Relaxed structures: Im-3m Li(110) on Cmcm CaAg(010)

15 cells of Li(110) on 7 of CaAg(010), with [1-15] along [201]; the film is strained by +3.0% and −0.8% in the plane and −1.6% along its normal. The learned potential PET-MAD placed the film on the substrate, for up to three pairs of terminations. DFT then relaxed up to 6 Å on each side of the interface, with the rest of the substrate held and the rest of the film rigid, and the same atoms of each slab alone.

The interface (Ag42Ca42Li75), relaxed in r2SCAN+rVV10:
159
Lattice="-7.9589 4.6953 0 -3.9794 -14.0859 0 0 0 40.32" pbc="T T F"
Ca -3.978 -12.911 7.071
Ca -7.957 -8.216 7.071
Ca -3.978 -8.216 7.071
Ca -7.957 -3.52 7.071
Ca -3.978 -3.52 7.071
Ca -7.957 1.175 7.071
Ca -3.978 1.175 7.071
Ag -5.971 -10.563 7.845
Ag -9.95 -5.868 7.845
Ag -5.971 -5.868 7.845
Ag -1.992 -5.868 7.845
Ag -5.971 -1.173 7.845
Ag -1.992 -1.172 7.845
Ag -5.971 3.523 7.845
Ag -9.948 -8.217 9.463
Ag -5.969 -8.217 9.463
Ag -9.949 -3.521 9.463
Ag -5.969 -3.521 9.463
Ag -1.99 -3.521 9.463
Ag -5.969 1.174 9.463
Ag -1.99 1.174 9.463
Ca -7.962 -10.565 10.227
Ca -3.983 -10.565 10.227
Ca -7.962 -5.87 10.227
Ca -3.983 -5.87 10.227
Ca -7.962 -1.174 10.227
Ca -3.983 -1.174 10.227
Ca -7.962 3.521 10.227
Ca -9.949 -8.217 12.634
Ca -5.969 -8.217 12.634
Ca -9.949 -3.522 12.634
Ca -5.969 -3.521 12.634
Ca -1.99 -3.521 12.634
Ca -5.969 1.174 12.634
Ca -1.99 1.174 12.634
Ag -7.959 -10.565 13.409
Ag -3.979 -10.565 13.409
Ag -7.959 -5.869 13.409
Ag -3.979 -5.869 13.409
Ag -7.959 -1.174 13.409
Ag -3.979 -1.174 13.409
Ag -7.959 3.522 13.409
Ag -3.979 -12.912 15.058
Ag -7.959 -8.217 15.058
Ag -3.979 -8.217 15.058
Ag -7.959 -3.522 15.058
Ag -3.979 -3.522 15.058
Ag -7.959 1.174 15.058
Ag -3.979 1.174 15.058
Ca -5.969 -10.564 15.834
Ca -9.949 -5.869 15.834
Ca -5.969 -5.869 15.834
Ca -1.99 -5.869 15.834
Ca -5.969 -1.174 15.834
Ca -1.99 -1.174 15.834
Ca -5.969 3.522 15.834
Ca -7.924 -8.222 18.248
Ca -3.982 -8.215 18.249
Ca -7.963 -3.53 18.244
Ca -3.989 -12.904 18.266
Ca -3.964 -3.512 18.269
Ca -7.964 1.192 18.278
Ca -3.974 1.163 18.287
Ag -5.961 -10.57 18.997
Ag -9.923 -5.87 18.975
Ag -5.963 -5.882 19.005
Ag -1.984 -5.852 18.972
Ag -5.982 -1.154 18.974
Ag -1.989 -1.165 19.024
Ag -5.969 3.508 18.959
Ag -9.903 -8.221 20.709
Ag -9.935 -3.524 20.74
Ag -5.996 -3.517 20.719
Ag -5.955 -8.224 20.852
Ag -1.943 -3.478 20.907
Ag -6.017 1.177 20.905
Ag -2.002 1.169 20.931
Ca -7.977 -10.606 21.252
Ca -3.963 -10.558 21.265
Ca -7.946 -5.901 21.343
Ca -3.937 -5.832 21.291
Ca -7.975 -1.171 21.267
Ca -4.026 -1.179 21.291
Ca -7.913 3.591 21.288
Li -10.598 -7.9 23.506
Li -5.914 -4.078 23.523
Li -8.99 -3.363 23.475
Li -7.222 -8.699 23.64
Li -3.09 -2.92 23.649
Li -4.508 0.973 23.592
Li -7.935 1.32 23.587
Li -5.926 -11.492 23.741
Li -1.547 -0.218 23.798
Li -5.094 -7.007 23.939
Li -9.773 -10.606 23.983
Li -2.149 -5.51 23.975
Li -6.416 -1.258 24.006
Li -3.422 -9.362 24.059
Li -8.389 -6.092 24.401
Li -4.249 -12.025 26.072
Li -7.745 -11.104 26.088
Li -4.17 -4.649 26.055
Li -7.514 -3.591 26.102
Li -7.498 3.896 26.145
Li -5.45 -9.241 26.18
Li -8.94 -8.405 26.193
Li -2.94 -7.341 26.216
Li -1.695 -2.756 26.163
Li -4.892 -1.789 26.183
Li -8.427 -0.79 26.208
Li -2.812 0.207 26.232
Li -6.155 1.126 26.166
Li -6.486 -6.458 26.37
Li -9.981 -5.453 26.445
Li -6.062 -11.583 28.635
Li -9.511 -10.644 28.635
Li -3.674 -9.705 28.635
Li -7.123 -8.766 28.635
Li -10.572 -7.827 28.635
Li -4.736 -6.888 28.635
Li -8.184 -5.949 28.635
Li -2.348 -5.01 28.635
Li -5.797 -4.07 28.635
Li -9.246 -3.131 28.635
Li -3.409 -2.192 28.635
Li -6.858 -1.253 28.635
Li -1.021 -0.314 28.635
Li -4.47 0.625 28.635
Li -7.919 1.564 28.635
Li -4.342 -12.062 31.021
Li -7.791 -11.123 31.021
Li -5.403 -9.245 31.021
Li -8.852 -8.306 31.021
Li -3.015 -7.367 31.021
Li -6.464 -6.428 31.021
Li -9.913 -5.489 31.021
Li -4.076 -4.55 31.021
Li -7.525 -3.61 31.021
Li -1.689 -2.671 31.021
Li -5.138 -1.732 31.021
Li -8.586 -0.793 31.021
Li -2.75 0.146 31.021
Li -6.199 1.085 31.021
Li -7.26 3.902 31.021
Li -6.071 -11.583 33.356
Li -9.52 -10.644 33.356
Li -3.683 -9.705 33.356
Li -7.132 -8.766 33.356
Li -10.581 -7.827 33.356
Li -4.744 -6.888 33.356
Li -8.193 -5.949 33.356
Li -2.357 -5.01 33.356
Li -5.805 -4.071 33.356
Li -9.254 -3.132 33.356
Li -3.418 -2.193 33.356
Li -6.867 -1.254 33.356
Li -1.03 -0.314 33.356
Li -4.479 0.625 33.356
Li -7.928 1.564 33.356

The strained slab of Im-3m Li(110) alone (Li75), relaxed in r2SCAN+rVV10:
75
Lattice="-7.9589 4.6953 0 -3.9794 -14.0859 0 0 0 23.04" pbc="T T F"
Li -6.062 -11.576 6.802
Li -9.511 -10.637 6.802
Li -3.675 -9.698 6.802
Li -7.124 -8.759 6.802
Li -10.573 -7.82 6.802
Li -4.736 -6.88 6.802
Li -8.185 -5.941 6.802
Li -2.348 -5.002 6.802
Li -5.797 -4.063 6.802
Li -9.246 -3.124 6.802
Li -3.41 -2.185 6.802
Li -6.858 -1.246 6.802
Li -1.022 -0.307 6.802
Li -4.471 0.632 6.802
Li -7.92 1.571 6.802
Li -4.333 -12.052 9.135
Li -7.782 -11.113 9.135
Li -5.394 -9.235 9.135
Li -8.843 -8.296 9.135
Li -3.006 -7.357 9.135
Li -6.455 -6.418 9.135
Li -9.904 -5.479 9.135
Li -4.067 -4.54 9.135
Li -7.516 -3.601 9.135
Li -1.68 -2.662 9.135
Li -5.129 -1.723 9.135
Li -8.577 -0.784 9.135
Li -2.741 0.155 9.135
Li -6.19 1.094 9.135
Li -7.251 3.912 9.135
Li -6.054 -11.576 11.517
Li -9.502 -10.637 11.517
Li -3.666 -9.698 11.517
Li -7.115 -8.759 11.517
Li -10.564 -7.82 11.517
Li -4.727 -6.881 11.517
Li -8.176 -5.942 11.517
Li -2.339 -5.003 11.517
Li -5.788 -4.064 11.517
Li -9.237 -3.125 11.517
Li -3.401 -2.186 11.517
Li -6.849 -1.247 11.517
Li -1.013 -0.308 11.517
Li -4.462 0.631 11.517
Li -7.911 1.57 11.517
Li -4.333 -12.056 13.903
Li -7.782 -11.117 13.903
Li -5.394 -9.238 13.903
Li -8.843 -8.299 13.903
Li -3.007 -7.36 13.903
Li -6.456 -6.421 13.903
Li -9.904 -5.482 13.903
Li -4.068 -4.543 13.903
Li -7.517 -3.604 13.903
Li -1.68 -2.665 13.903
Li -5.129 -1.726 13.903
Li -8.578 -0.787 13.903
Li -2.741 0.152 13.903
Li -6.19 1.091 13.903
Li -7.251 3.908 13.903
Li -6.062 -11.577 16.238
Li -9.511 -10.638 16.238
Li -3.675 -9.699 16.238
Li -7.123 -8.76 16.238
Li -10.572 -7.821 16.238
Li -4.736 -6.881 16.238
Li -8.185 -5.942 16.238
Li -2.348 -5.003 16.238
Li -5.797 -4.064 16.238
Li -9.246 -3.125 16.238
Li -3.409 -2.186 16.238
Li -6.858 -1.247 16.238
Li -1.022 -0.308 16.238
Li -4.47 0.631 16.238
Li -7.919 1.57 16.238
